Relaxed structures from a DFT study of interstitial Ti in SiC (P63mc)

They can include metastable forms and reference structures, such as a clean host or a free molecule. Learned potentials proposed many of the starting structures, and made any amorphous part.

A periodic cell (C48Si48Ti, charge +4), relaxed in r2SCAN:
97
Lattice="0 0 10.0772 9.2335 5.3309 0 0 10.6619 0" pbc="T T T"
Si 3.082 5.342 0
Si 6.153 5.344 -0.001
Si 4.615 8.002 0
Si 6.158 10.676 -0.001
Si 7.696 13.333 -0.001
C 4.705 2.727 1.85
C 1.538 7.9 1.85
C 7.603 8.058 1.849
C 0.017 0.017 1.906
C 1.537 2.654 1.906
C 3.083 5.323 1.893
C 6.168 5.353 1.891
C 4.597 8.01 1.891
C 3.059 10.681 1.904
C 6.143 10.687 1.891
C 9.226 10.653 1.89
C 7.713 13.341 1.891
Si 3.23 1.874 2.325
Si 9.076 7.204 2.321
Si 1.537 9.603 2.328
Si 7.673 4.44 2.535
Si 1.537 4.475 2.536
Si 4.633 4.483 2.523
Si 3.095 7.086 2.523
Si 6.117 7.117 2.523
Si 4.635 9.772 2.535
Si 7.674 9.814 2.523
Si 6.19 12.449 2.522
Si 9.214 12.415 2.523
Ti 1.538 0.898 3.586
C 3.089 1.794 4.427
C 7.658 4.432 4.421
C 1.538 4.492 4.422
C 4.609 4.452 4.411
C 3.082 7.124 4.413
C 6.155 7.11 4.412
C 9.22 7.126 4.422
C 1.537 9.766 4.421
C 4.65 9.762 4.422
C 7.7 9.785 4.413
C 6.151 12.441 4.41
C 9.226 12.453 4.413
Si 4.666 2.704 5.066
Si 6.134 5.345 5.059
Si 3.091 5.357 5.059
Si 1.537 7.946 5.065
Si 4.623 7.985 5.059
Si 7.643 8.035 5.064
Si 6.175 10.676 5.058
Si 9.218 10.687 5.058
Si 7.686 13.318 5.059
Si 1.54 2.826 5.158
Si 9.102 5.265 5.156
Si 3.207 10.596 5.156
C 4.615 2.675 6.936
C 3.082 5.341 6.933
C 6.152 5.343 6.933
C 1.538 8.007 6.936
C 4.615 8.002 6.933
C 7.694 8.006 6.935
C 6.158 10.674 6.933
C 9.229 10.672 6.932
C 7.695 13.333 6.933
C 1.538 2.683 6.973
C 9.225 5.336 6.971
C 3.084 10.667 6.971
Si 1.539 0.898 7.567
Si 3.095 3.581 7.579
Si 6.169 3.571 7.56
Si 1.539 6.214 7.559
Si 4.617 6.229 7.573
Si 7.672 6.236 7.577
Si 3.084 8.871 7.577
Si 6.143 8.902 7.56
Si 9.216 8.911 7.577
Si 4.64 11.567 7.576
Si 7.695 11.56 7.571
Si 9.228 14.203 7.578
C 1.539 0.898 9.45
C 6.175 3.575 9.444
C 1.54 6.208 9.444
C 6.137 8.906 9.445
C 3.086 3.563 9.467
C 4.618 6.229 9.463
C 7.692 6.237 9.465
C 0.006 8.888 9.466
C 3.074 8.889 9.465
C 9.226 8.893 9.465
C 4.62 11.568 9.465
C 7.696 11.561 9.462
Si -0.001 0.009 10.034
Si 1.538 2.675 10.034
Si 4.649 2.694 10.029
Si 1.539 7.968 10.03
Si 7.661 8.024 10.028
Si 3.078 10.671 10.033
Si 9.229 10.672 10.076

A periodic cell (C48Si48Ti, charge +2, atomic moments summing to 1.5 μB), relaxed in r2SCAN:
97
Lattice="0 0 10.0772 9.2335 5.3309 0 0 10.6619 0" pbc="T T T"
Si 3.073 5.322 0
Si 6.146 5.329 0
Si 4.603 7.987 0
Si 6.147 10.659 0
Si 9.221 10.652 0
Si 7.69 13.318 0
C 1.53 7.887 1.848
C 7.597 8.041 1.849
C 4.697 13.372 1.847
C 1.529 2.67 1.887
C 3.079 5.31 1.89
C 6.155 5.338 1.891
C 4.591 7.988 1.89
C 3.079 10.649 1.887
C 9.215 10.641 1.89
C 6.14 10.671 1.89
C 7.702 13.32 1.891
C 9.216 15.981 1.892
Si 9.057 7.193 2.407
Si 1.526 9.576 2.406
Si 3.229 12.525 2.38
Si 1.529 4.453 2.53
Si 4.626 4.463 2.526
Si 3.083 7.069 2.525
Si 6.111 7.103 2.525
Si 4.622 9.757 2.53
Si 7.665 9.795 2.525
Si 6.179 12.434 2.526
Si 9.209 12.4 2.525
Si 7.668 15.087 2.531
Ti 1.539 11.549 3.416
C 4.608 4.438 4.414
C 1.528 4.463 4.418
C 3.07 7.098 4.415
C 6.142 7.1 4.414
C 9.174 7.125 4.447
C 1.525 9.713 4.447
C 4.631 9.751 4.418
C 7.683 9.77 4.415
C 6.149 12.431 4.414
C 9.221 12.429 4.414
C 7.66 15.083 4.42
C 3.112 12.457 4.459
Si 3.079 5.33 5.049
Si 6.136 5.33 5.049
Si 4.608 7.976 5.049
Si 6.157 10.66 5.049
Si 9.213 10.662 5.049
Si 7.685 13.308 5.049
Si 1.53 2.755 5.111
Si 1.529 7.951 5.064
Si 7.651 8.008 5.064
Si 3.153 10.607 5.111
Si 4.643 13.341 5.066
Si 9.141 15.938 5.11
C 3.073 5.322 6.93
C 6.147 5.328 6.929
C 1.529 7.98 6.94
C 4.605 7.986 6.929
C 7.677 7.993 6.94
C 6.147 10.659 6.93
C 9.221 10.653 6.929
C 4.617 13.325 6.941
C 7.689 13.319 6.929
C 1.53 2.667 6.958
C 3.076 10.65 6.958
C 9.218 15.982 6.956
Si 3.082 3.556 7.569
Si 1.531 6.198 7.558
Si 4.609 6.212 7.564
Si 7.674 6.219 7.57
Si 3.071 8.863 7.568
Si 6.135 8.885 7.558
Si 9.213 8.887 7.569
Si 1.531 11.543 7.561
Si 4.622 11.55 7.569
Si 7.687 11.544 7.564
Si 6.162 14.217 7.56
Si 9.224 14.195 7.57
C 1.531 6.192 9.445
C 6.129 8.889 9.445
C 6.168 14.221 9.445
C 3.078 3.547 9.46
C 4.609 6.213 9.458
C 7.683 6.219 9.461
C 3.066 8.871 9.459
C 9.217 8.878 9.459
C 1.531 11.543 9.452
C 7.687 11.543 9.458
C 4.613 11.551 9.46
C 9.23 14.203 9.461
Si 1.53 7.958 10.037
Si 7.659 8.005 10.037
Si 4.637 13.337 10.034
Si 1.529 2.659 10.052
Si 3.069 10.653 10.052
Si 9.224 15.986 10.056

A periodic cell (C48Si48Ti, atomic moments summing to 1.3 μB), relaxed in r2SCAN:
97
Lattice="0 0 10.0772 9.2335 5.3309 0 0 10.6619 0" pbc="T T T"
Si 0.007 0.004 0
Si 3.081 5.323 0
Si 4.609 7.994 0
Si 6.151 10.668 0
Si 9.227 10.655 -0.001
C 4.688 2.706 1.838
C 1.532 7.888 1.832
C 7.597 8.044 1.832
C 1.528 2.685 1.902
C 3.083 5.312 1.887
C 6.161 5.339 1.886
C 9.228 5.328 1.905
C 4.598 7.987 1.886
C 3.092 10.641 1.902
C 9.217 10.65 1.886
C 6.143 10.676 1.887
C 7.705 13.328 1.886
Si 7.69 4.44 2.529
Si 1.528 4.451 2.534
Si 4.632 4.459 2.521
Si 3.082 7.073 2.522
Si 6.119 7.108 2.518
Si 9.061 7.232 2.461
Si 1.563 9.563 2.464
Si 4.62 9.76 2.535
Si 7.667 9.796 2.522
Si 6.178 12.444 2.521
Si 9.215 12.407 2.518
Si 3.23 12.524 2.465
Ti 1.526 0.882 3.451
C 4.634 4.448 4.411
C 7.691 4.44 4.415
C 1.539 4.462 4.419
C 3.082 7.08 4.412
C 6.136 7.115 4.408
C 9.12 7.199 4.422
C 1.564 9.632 4.422
C 4.635 9.763 4.42
C 7.673 9.792 4.412
C 9.23 12.419 4.408
C 3.173 12.491 4.433
C 6.169 12.451 4.411
Si 3.093 5.32 5.039
Si 6.165 5.343 5.037
Si 4.604 7.987 5.037
Si 6.154 10.681 5.039
Si 9.22 10.655 5.037
Si 7.71 13.328 5.037
Si 1.529 2.717 5.074
Si 4.656 2.688 5.058
Si 9.215 5.322 5.052
Si 1.54 7.942 5.054
Si 7.648 8.024 5.054
Si 3.12 10.627 5.076
C 0.003 0.002 6.925
C 1.537 2.67 6.939
C 4.633 2.674 6.943
C 3.085 5.321 6.924
C 6.16 5.337 6.922
C 1.541 7.971 6.94
C 4.609 7.993 6.923
C 7.674 8.01 6.94
C 3.082 10.657 6.941
C 6.151 10.673 6.924
C 9.227 10.657 6.923
C 7.703 13.328 6.922
Si 1.541 0.889 7.542
Si 7.696 6.227 7.549
Si 0.008 8.881 7.549
Si 3.086 3.554 7.558
Si 6.175 3.565 7.553
Si 1.542 6.195 7.554
Si 4.619 6.218 7.554
Si 3.076 8.873 7.558
Si 6.136 8.899 7.554
Si 9.222 8.888 7.557
Si 4.622 11.556 7.559
Si 7.696 11.552 7.554
C 1.543 0.89 9.45
C 6.176 3.565 9.439
C 1.54 6.191 9.439
C 7.698 6.226 9.449
C 0.007 8.884 9.449
C 6.132 8.899 9.439
C 3.083 3.55 9.454
C 4.62 6.218 9.452
C 3.072 8.878 9.453
C 9.225 8.882 9.453
C 4.617 11.557 9.455
C 7.695 11.553 9.452
Si 4.64 2.679 10.039
Si 1.536 7.962 10.035
Si 7.663 8.01 10.035
Si 1.536 2.663 10.074
Si 6.162 5.335 10.075
Si 3.075 10.66 10.073
Si 7.702 13.33 10.075

A periodic cell (C48Si48Ti, charge -2), relaxed in r2SCAN:
97
Lattice="0 0 10.0772 9.2335 5.3309 0 0 10.6619 0" pbc="T T T"
Si 1.541 2.656 0.024
Si 3.082 5.32 0.018
Si 6.165 5.34 0.018
Si 4.608 7.999 0.018
Si 0.01 10.666 0.021
Si 3.072 10.666 0.025
Si 6.149 10.669 0.018
Si 9.232 10.651 0.018
Si 7.707 13.33 0.018
C 4.707 2.718 1.838
C 1.536 7.899 1.84
C 7.612 8.041 1.842
C 1.548 2.68 1.925
C 3.086 5.318 1.903
C 6.164 5.345 1.903
C 4.601 7.996 1.902
C 9.227 10.646 1.903
C 3.096 10.662 1.926
C 6.15 10.675 1.903
C 7.711 13.326 1.903
C 9.216 15.98 1.923
Si 4.638 4.462 2.539
Si 3.08 7.083 2.536
Si 6.125 7.117 2.538
Si 9.055 7.193 2.511
Si 1.518 9.572 2.511
Si 7.674 9.788 2.536
Si 6.182 12.447 2.539
Si 9.226 12.406 2.538
Si 3.259 12.541 2.517
Si 1.539 4.432 2.558
Si 7.695 4.442 2.559
Si 4.608 9.778 2.558
Ti 1.543 0.894 3.511
C 3.257 1.882 4.405
C 1.539 4.431 4.439
C 7.699 4.444 4.444
C 4.654 4.466 4.427
C 0 7.063 4.427
C 3.075 7.071 4.425
C 6.117 7.129 4.427
C 9.063 7.186 4.412
C 1.517 9.585 4.409
C 4.605 9.779 4.438
C 7.66 9.789 4.425
C 6.196 12.457 4.428
Si 3.092 5.302 5.047
Si 6.173 5.358 5.049
Si 4.584 8.002 5.046
Si 9.222 10.629 5.047
Si 6.137 10.686 5.047
Si 7.728 13.327 5.049
Si 1.552 2.632 5.065
Si 1.536 7.938 5.06
Si 7.643 8.023 5.061
Si 0.014 10.669 5.074
Si 3.053 10.69 5.064
Si 4.675 13.36 5.066
C 1.54 2.674 6.945
C 3.087 5.321 6.935
C 6.161 5.341 6.938
C 4.603 7.994 6.935
C 3.085 10.658 6.944
C 6.152 10.674 6.934
C 9.225 10.65 6.936
C 7.707 13.325 6.938
C 4.643 2.68 6.963
C 9.226 5.326 6.952
C 1.539 7.965 6.958
C 7.668 8.011 6.957
Si 1.542 0.889 7.518
Si 3.084 3.553 7.562
Si 1.542 6.188 7.565
Si 4.617 6.22 7.562
Si 7.696 6.227 7.564
Si 0.008 8.88 7.564
Si 3.075 8.883 7.563
Si 6.13 8.902 7.565
Si 9.231 8.882 7.563
Si 7.696 11.549 7.562
Si 4.619 11.554 7.562
Si 6.181 14.229 7.567
C 3.087 3.549 9.466
C 6.186 3.57 9.451
C 1.542 6.189 9.451
C 4.62 6.22 9.466
C 7.699 6.227 9.465
C 0.009 8.883 9.464
C 3.072 8.882 9.465
C 6.133 8.901 9.451
C 9.229 8.879 9.466
C 1.541 11.55 9.454
C 4.618 11.559 9.466
C 7.698 11.551 9.466
Si 4.648 2.683 10.053
Si 1.54 7.964 10.052
Si 7.668 8.012 10.054

A periodic cell (C48Si48Ti, charge -1, atomic moments summing to 0.5 μB), relaxed in r2SCAN:
97
Lattice="0 0 10.0772 9.2335 5.3309 0 0 10.6619 0" pbc="T T T"
Si 0.005 0.003 0.002
Si 1.539 2.66 0.006
Si 3.08 5.323 0.001
Si 6.161 5.338 -0.001
Si 4.608 7.997 0
Si 3.075 10.664 0.004
Si 6.151 10.668 0.001
Si 9.231 10.653 0
C 4.699 2.712 1.837
C 1.536 7.906 1.837
C 7.614 8.039 1.837
C 1.544 2.688 1.906
C 3.087 5.32 1.887
C 6.16 5.342 1.886
C 9.212 5.318 1.9
C 4.602 7.992 1.885
C 3.102 10.654 1.906
C 6.152 10.674 1.886
C 9.224 10.651 1.886
C 7.709 13.325 1.885
Si 1.537 4.444 2.533
Si 7.689 4.439 2.531
Si 4.634 4.464 2.524
Si 3.083 7.082 2.523
Si 6.123 7.112 2.522
Si 9.061 7.195 2.493
Si 1.531 9.585 2.484
Si 4.618 9.77 2.533
Si 7.675 9.791 2.523
Si 6.184 12.443 2.523
Si 9.222 12.409 2.522
Si 3.245 12.53 2.481
Ti 1.537 0.889 3.463
C 3.211 1.853 4.437
C 7.682 4.436 4.417
C 1.537 4.451 4.415
C 4.641 4.458 4.411
C 3.077 7.079 4.413
C 6.126 7.122 4.411
C 9.091 7.177 4.434
C 1.527 9.622 4.436
C 4.623 9.767 4.414
C 7.668 9.788 4.413
C 9.231 12.408 4.411
C 6.182 12.452 4.412
Si 1.545 2.686 5.044
Si 3.089 5.312 5.035
Si 6.163 5.351 5.033
Si 4.595 7.994 5.033
Si 9.221 10.643 5.033
Si 3.101 10.655 5.043
Si 6.146 10.682 5.035
Si 7.715 13.324 5.034
Si 4.662 2.692 5.06
Si 9.207 5.315 5.056
Si 1.535 7.944 5.055
Si 7.647 8.02 5.055
C 1.537 2.667 6.926
C 4.639 2.678 6.946
C 3.083 5.319 6.922
C 6.159 5.338 6.921
C 9.23 5.329 6.931
C 1.537 7.967 6.944
C 4.605 7.994 6.921
C 7.668 8.01 6.944
C 3.079 10.658 6.926
C 6.149 10.671 6.922
C 9.226 10.652 6.921
C 7.703 13.326 6.922
Si 1.539 0.888 7.531
Si 3.084 3.55 7.548
Si 4.616 6.219 7.549
Si 7.693 6.228 7.549
Si 0.007 8.879 7.549
Si 3.072 8.879 7.55
Si 9.226 8.881 7.549
Si 7.694 11.549 7.549
Si 4.618 11.557 7.548
Si 6.177 3.565 7.554
Si 1.54 6.193 7.553
Si 6.133 8.898 7.553
C 6.179 3.567 9.44
C 1.541 6.195 9.44
C 4.619 6.22 9.45
C 7.696 6.225 9.448
C 0.006 8.883 9.448
C 3.073 8.883 9.45
C 6.136 8.897 9.441
C 1.542 11.551 9.447
C 7.697 11.55 9.45
C 3.084 3.551 9.451
C 9.23 8.88 9.45
C 4.619 11.557 9.45
Si 4.641 2.679 10.039
Si 1.538 7.969 10.04
Si 7.671 8.009 10.041
Si 7.704 13.328 10.076

A periodic cell (C48Si48Ti, charge +1, atomic moments summing to 2 μB), relaxed in r2SCAN:
97
Lattice="0 0 10.0772 9.2335 5.3309 0 0 10.6619 0" pbc="T T T"
Si 3.072 5.318 0.001
Si 6.149 5.33 0
Si 4.6 7.99 0.001
Si 9.221 10.648 0.001
Si 6.143 10.661 0.001
Si 7.692 13.319 0
C 1.528 7.885 1.839
C 7.594 8.041 1.839
C 4.697 13.372 1.839
C 1.529 2.668 1.902
C 3.079 5.308 1.891
C 6.156 5.339 1.89
C 4.589 7.987 1.89
C 3.077 10.65 1.903
C 9.214 10.64 1.89
C 6.138 10.671 1.89
C 7.703 13.321 1.89
C 9.215 15.981 1.901
Si 9.05 7.2 2.44
Si 1.529 9.566 2.44
Si 3.241 12.531 2.447
Si 1.528 4.446 2.535
Si 4.628 4.461 2.524
Si 3.078 7.068 2.524
Si 6.111 7.106 2.524
Si 4.616 9.76 2.536
Si 7.661 9.792 2.524
Si 6.178 12.438 2.524
Si 9.211 12.399 2.524
Si 7.675 15.092 2.534
Ti 1.527 0.881 3.444
C 4.619 4.444 4.414
C 1.529 4.454 4.423
C 3.071 7.087 4.415
C 6.132 7.106 4.414
C 9.131 7.156 4.429
C 1.531 9.659 4.428
C 4.623 9.757 4.423
C 7.674 9.777 4.414
C 6.16 12.437 4.414
C 9.222 12.418 4.414
C 3.162 12.486 4.429
C 7.67 15.089 4.423
Si 3.08 5.321 5.045
Si 6.145 5.335 5.045
Si 4.6 7.982 5.045
Si 6.149 10.666 5.045
Si 9.214 10.652 5.045
Si 7.695 13.313 5.045
Si 1.532 2.716 5.09
Si 1.53 7.941 5.06
Si 7.643 8.014 5.06
Si 3.119 10.628 5.09
Si 4.651 13.345 5.062
Si 9.175 15.957 5.091
C 1.531 2.662 6.947
C 3.074 5.318 6.928
C 6.149 5.33 6.928
C 1.53 7.972 6.943
C 4.6 7.987 6.928
C 7.67 7.998 6.942
C 9.219 10.649 6.928
C 3.072 10.654 6.947
C 6.144 10.662 6.928
C 4.624 13.33 6.944
C 7.692 13.319 6.928
C 9.222 15.984 6.948
Si 3.08 3.55 7.564
Si 1.531 6.191 7.557
Si 4.608 6.212 7.561
Si 7.679 6.219 7.564
Si 3.067 8.868 7.564
Si 6.129 8.889 7.557
Si 9.216 8.881 7.564
Si 1.531 11.544 7.555
Si 7.686 11.543 7.561
Si 4.617 11.551 7.564
Si 6.165 14.219 7.559
Si 9.227 14.199 7.564
C 1.531 6.187 9.443
C 6.125 8.891 9.443
C 6.169 14.222 9.444
C 3.077 3.545 9.458
C 4.609 6.213 9.457
C 7.685 6.22 9.458
C 3.064 8.874 9.458
C 9.219 8.875 9.458
C 1.531 11.544 9.454
C 7.687 11.543 9.457
C 4.61 11.551 9.458
C 9.231 14.205 9.457
Si 1.53 7.956 10.037
Si 7.657 8.005 10.037
Si 4.636 13.336 10.038
Si 1.531 2.655 10.07
Si 3.067 10.657 10.07
Si 9.227 15.987 10.069

A periodic cell (C48Si48Ti, charge +3, atomic moments summing to 0.7 μB), relaxed in r2SCAN:
97
Lattice="0 0 10.0772 9.2335 5.3309 0 0 10.6619 0" pbc="T T T"
Si 3.081 5.34 0.001
Si 6.155 5.345 0.001
Si 4.612 8.002 0.001
Si 6.156 10.675 0
Si 9.227 10.67 0.001
Si 7.698 13.335 0.001
C 4.705 2.727 1.845
C 1.535 7.898 1.849
C 7.598 8.057 1.849
C 0.015 0.018 1.908
C 1.528 2.671 1.895
C 3.084 5.322 1.893
C 6.167 5.353 1.893
C 4.596 8.004 1.892
C 3.068 10.665 1.895
C 6.142 10.687 1.892
C 9.222 10.654 1.892
C 7.711 13.341 1.893
Si 3.23 1.875 2.325
Si 9.065 7.219 2.387
Si 1.542 9.587 2.387
Si 7.679 4.443 2.537
Si 1.534 4.472 2.534
Si 4.634 4.479 2.525
Si 3.091 7.083 2.526
Si 6.115 7.116 2.525
Si 4.631 9.769 2.534
Si 7.67 9.812 2.526
Si 9.212 12.414 2.525
Si 6.186 12.45 2.524
Ti 1.595 0.931 3.494
C 3.105 1.803 4.445
C 7.669 4.438 4.423
C 1.537 4.49 4.422
C 4.612 4.452 4.414
C 3.079 7.117 4.415
C 6.152 7.113 4.414
C 9.197 7.133 4.426
C 1.534 9.744 4.426
C 4.649 9.763 4.422
C 7.695 9.785 4.415
C 6.153 12.445 4.414
C 9.227 12.449 4.414
Si 4.663 2.702 5.071
Si 1.516 2.808 5.14
Si 6.144 5.345 5.056
Si 9.143 5.289 5.121
Si 3.09 5.353 5.056
Si 1.536 7.961 5.062
Si 4.62 7.986 5.056
Si 7.653 8.026 5.062
Si 3.181 10.586 5.14
Si 6.172 10.676 5.056
Si 9.217 10.685 5.056
Si 7.692 13.326 5.055
C 4.621 2.678 6.941
C 3.082 5.339 6.933
C 6.155 5.344 6.933
C 1.538 8.001 6.938
C 4.613 8.001 6.933
C 7.689 8.008 6.938
C 6.156 10.676 6.933
C 9.227 10.671 6.933
C 7.697 13.335 6.932
C 1.536 2.684 6.967
C 9.229 5.338 6.959
C 3.084 10.665 6.967
Si 1.536 0.896 7.564
Si 3.092 3.576 7.574
Si 6.172 3.573 7.561
Si 1.539 6.214 7.56
Si 4.618 6.228 7.571
Si 7.681 6.235 7.573
Si 3.08 8.872 7.575
Si 6.142 8.902 7.56
Si 9.215 8.908 7.576
Si 4.635 11.566 7.573
Si 7.694 11.562 7.57
Si 9.232 14.211 7.573
C 6.177 3.576 9.445
C 1.538 6.207 9.445
C 6.136 8.905 9.445
C 1.54 0.899 9.451
C 3.085 3.563 9.463
C 4.617 6.229 9.463
C 7.694 6.236 9.466
C 0.006 8.89 9.465
C 3.072 8.886 9.463
C 9.223 8.895 9.464
C 4.62 11.567 9.463
C 7.694 11.561 9.462
Si 1.534 2.676 10.041
Si 4.648 2.694 10.028
Si 1.536 7.97 10.035
Si 7.662 8.022 10.036
Si 3.076 10.668 10.041
Si 0.002 0.011 10.052

A periodic cell (C48Si48Ti, charge -1, atomic moments summing to 0.7 μB), relaxed in r2SCAN:
97
Lattice="0 0 10.0772 9.2335 5.3309 0 0 10.6619 0" pbc="T T T"
Si 1.528 2.646 0.001
Si 4.673 7.94 0.003
Si 1.547 7.977 -0.001
Si 4.615 13.303 0.002
Si 7.693 13.303 0.003
Si 6.161 6.984 1.812
C 1.539 2.658 1.889
C 6.157 5.17 1.854
C 3.093 5.318 1.89
C 0.072 5.362 1.855
C 1.533 7.983 1.887
C 4.534 8.041 1.887
C 7.784 8.022 1.877
C 6.15 10.631 1.902
C 2.983 10.699 1.851
C 4.609 13.294 1.89
C 7.695 13.291 1.889
C 9.213 15.972 1.889
Si 0.005 1.762 2.528
Si 3.06 1.786 2.517
Si 1.56 4.425 2.519
Si 4.617 4.401 2.527
Si 0.006 7.11 2.517
Si 3.064 7.099 2.527
Si 1.503 9.75 2.518
Si 7.849 9.816 2.47
Si 4.444 9.863 2.471
Si 6.15 12.414 2.522
Si 7.687 15.059 2.529
Ti 6.138 8.669 3.408
C 0.025 1.738 4.419
C 1.534 4.418 4.411
C 4.615 4.416 4.417
C 0.002 7.083 4.413
C 3.052 7.069 4.417
C 1.532 9.748 4.409
C 4.572 9.805 4.443
C 3.072 12.42 4.413
C 6.157 12.441 4.412
C 7.694 15.072 4.418
C 7.721 9.781 4.451
C 6.166 7.036 4.627
Si 1.544 2.647 5.04
Si 3.077 5.299 5.035
Si 1.536 7.975 5.041
Si 4.611 13.308 5.038
Si 7.702 13.309 5.039
Si 9.23 15.957 5.034
Si 0.01 5.313 5.052
Si 6.157 5.296 5.076
Si 4.575 7.907 5.092
Si 7.751 7.899 5.121
Si 3.06 10.644 5.051
Si 6.149 10.704 5.074
C 1.539 2.645 6.925
C 0.007 5.31 6.936
C 3.072 5.3 6.913
C 1.535 7.975 6.926
C 0 10.631 6.913
C 3.063 10.645 6.935
C 6.152 10.645 6.934
C 4.613 13.297 6.924
C 7.698 13.296 6.924
C 6.153 5.276 6.956
C 4.593 7.981 6.961
C 7.716 7.975 6.975
Si 0.014 3.537 7.582
Si 3.079 3.529 7.559
Si 1.548 6.199 7.556
Si 4.61 6.18 7.552
Si 7.7 6.174 7.558
Si 3.063 8.87 7.577
Si 6.153 8.866 7.557
Si 1.527 11.532 7.557
Si 4.606 11.528 7.563
Si 7.7 11.526 7.563
Si 6.156 14.173 7.57
Si 9.232 14.192 7.56
C 1.551 6.203 9.445
C 4.59 6.172 9.416
C 7.719 6.167 9.422
C 6.157 8.895 9.425
C 1.525 11.536 9.446
C 6.156 14.17 9.443
C 3.076 3.527 9.455
C 0.003 8.857 9.455
C 3.082 8.863 9.456
C 9.231 8.863 9.457
C 4.611 11.527 9.458
C 7.698 11.527 9.457
Si 0.012 5.312 10.049
Si 6.152 5.322 10.047
Si 3.057 10.642 10.047
Si 3.081 5.306 10.07
Si 7.643 7.938 10.074
Si 6.154 10.637 10.074
Si 9.227 15.965 10.072

A periodic cell (C92Si92Ti, charge +4), relaxed in r2SCAN:
185
Lattice="1.5389 7.9964 10.0772 10.7724 7.9964 0 -9.2335 10.6619 0" pbc="T T T"
Si -1.542 7.991 0.005
Si 1.538 7.992 0.011
Si 4.619 7.993 0.006
Si -3.076 10.656 0.001
Si -0.003 10.654 0.01
Si 3.077 10.654 0.011
Si 6.149 10.656 0.001
Si -1.532 13.328 0.003
Si 1.537 13.317 0.004
Si 4.623 13.317 0.004
Si -0.005 15.993 0
C 9.138 10.717 1.843
C -4.522 13.382 1.843
C 3.078 15.883 1.845
C 1.538 2.645 1.903
C -0.002 5.327 1.89
C 3.079 5.326 1.89
C -4.625 8 1.89
C -1.542 7.993 1.891
C 1.537 7.992 1.894
C 4.616 7.993 1.892
C 7.701 8.001 1.891
C -6.175 10.674 1.904
C -3.081 10.663 1.892
C -0.004 10.654 1.892
C 3.07 10.655 1.892
C 6.137 10.658 1.888
C -1.519 13.33 1.889
C 1.538 13.307 1.888
C 4.619 13.309 1.889
C 7.678 13.339 1.886
C -3.063 16.006 1.886
C 0.008 15.995 1.892
C 1.559 18.67 1.904
Si 10.615 9.866 2.317
Si -6 12.531 2.318
Si 3.078 17.586 2.32
Si -1.561 4.489 2.517
Si 1.538 4.476 2.529
Si -3.077 7.112 2.521
Si -0.001 7.115 2.524
Si 3.076 7.115 2.523
Si 6.153 7.114 2.521
Si -4.592 9.759 2.53
Si -1.533 9.765 2.524
Si 1.535 9.768 2.526
Si 4.603 9.769 2.523
Si 7.645 9.769 2.519
Si -3.027 12.433 2.518
Si 0.006 12.424 2.523
Si 3.078 12.424 2.525
Si 6.153 12.43 2.522
Si -1.538 15.104 2.522
Si 1.512 15.059 2.52
Si 4.645 15.061 2.521
Si -4.596 15.15 2.517
Si -0.025 17.755 2.531
Ti 3.077 19.545 3.589
C 1.538 4.482 4.418
C -0.003 7.115 4.416
C 3.077 7.116 4.416
C -4.584 9.751 4.418
C -1.532 9.772 4.415
C 1.54 9.774 4.418
C 4.616 9.774 4.416
C 7.691 9.768 4.41
C -6.142 12.446 4.417
C -3.076 12.431 4.407
C -0.001 12.437 4.415
C 3.077 12.438 4.416
C 6.156 12.438 4.416
C 9.236 12.441 4.409
C -4.62 15.108 4.409
C -1.546 15.098 4.414
C 1.533 15.102 4.411
C 4.621 15.102 4.411
C 7.7 15.1 4.414
C -0.036 17.748 4.42
C -3.088 17.769 4.414
C 3.076 17.75 4.419
C 1.524 20.442 4.417
Si -1.539 7.999 5.044
Si 1.536 8.003 5.039
Si 4.612 8.003 5.038
Si 0.006 10.66 5.042
Si 3.076 10.661 5.038
Si 6.142 10.666 5.043
Si -1.53 13.326 5.043
Si 1.539 13.312 5.045
Si 4.615 13.313 5.045
Si 7.686 13.33 5.043
Si -6.14 16.023 5.05
Si -3.073 15.998 5.045
Si -0.019 5.361 5.051
Si -3.045 10.659 5.05
Si 9.176 10.693 5.057
Si -4.557 13.358 5.056
Si 3.077 15.922 5.062
Si -0.016 15.961 5.054
Si 6.171 15.961 5.055
Si -1.574 18.659 5.053
Si 1.407 18.58 5.156
Si 4.748 18.58 5.155
Si 3.076 21.474 5.151
C 1.536 7.996 6.928
C -3.078 10.659 6.928
C -0.002 10.663 6.931
C 3.077 10.663 6.928
C 6.157 10.663 6.931
C -4.619 13.321 6.925
C -1.542 13.329 6.925
C 1.538 13.328 6.93
C 4.617 13.328 6.93
C 7.696 13.33 6.926
C 10.77 13.328 6.931
C -6.155 15.991 6.933
C -3.079 15.992 6.929
C -0.002 15.988 6.933
C 3.078 15.996 6.932
C 6.157 15.989 6.933
C 9.232 15.993 6.929
C -4.617 18.659 6.928
C -1.543 18.657 6.933
C 0.008 21.319 6.927
C 1.532 18.652 6.97
C 4.622 18.652 6.97
C 3.076 21.325 6.965
Si -0.003 8.886 7.549
Si 3.075 8.887 7.537
Si 1.538 11.552 7.55
Si -1.542 11.555 7.551
Si 4.614 11.552 7.55
Si 7.694 11.56 7.551
Si -3.071 14.219 7.562
Si -0.002 14.209 7.565
Si 3.077 14.204 7.566
Si 6.157 14.21 7.565
Si 9.23 14.222 7.562
Si -7.698 16.886 7.553
Si -4.612 16.885 7.553
Si -1.542 16.877 7.566
Si 1.532 16.853 7.588
Si 4.624 16.854 7.589
Si 7.698 16.878 7.566
Si -3.083 19.548 7.554
Si 3.077 19.541 7.588
Si 6.179 19.549 7.583
Si -0.024 19.552 7.585
Si 1.523 22.228 7.582
Si 4.634 22.218 7.57
C 3.077 8.885 9.442
C -1.56 11.56 9.439
C -1.517 22.223 9.438
C 4.619 22.19 9.446
C 1.534 11.551 9.456
C 4.621 11.551 9.456
C -3.085 14.218 9.453
C -0.004 14.213 9.457
C 3.077 14.215 9.456
C 6.157 14.214 9.457
C 9.238 14.219 9.454
C -4.619 16.879 9.456
C -1.541 16.881 9.457
C 1.538 16.875 9.465
C 4.616 16.875 9.466
C 7.694 16.88 9.457
C 10.769 16.885 9.455
C -0.002 19.547 9.464
C 3.075 19.539 9.46
C 6.153 19.543 9.46
C -3.076 19.55 9.457
C 1.543 22.213 9.462
C 3.08 24.874 9.457
Si 1.538 7.998 10.025
Si -0.032 10.68 10.017
Si 3.077 10.663 10.024
Si -4.619 18.66 10.026
Si -3.047 21.343 10.017
Si 4.617 23.956 10.022
Si -1.546 13.333 10.073
Si 1.537 13.334 10.073
Si 4.618 13.335 10.073
Si 7.7 13.336 10.072
Si -3.074 15.99 10.074
Si 9.228 15.991 10.074
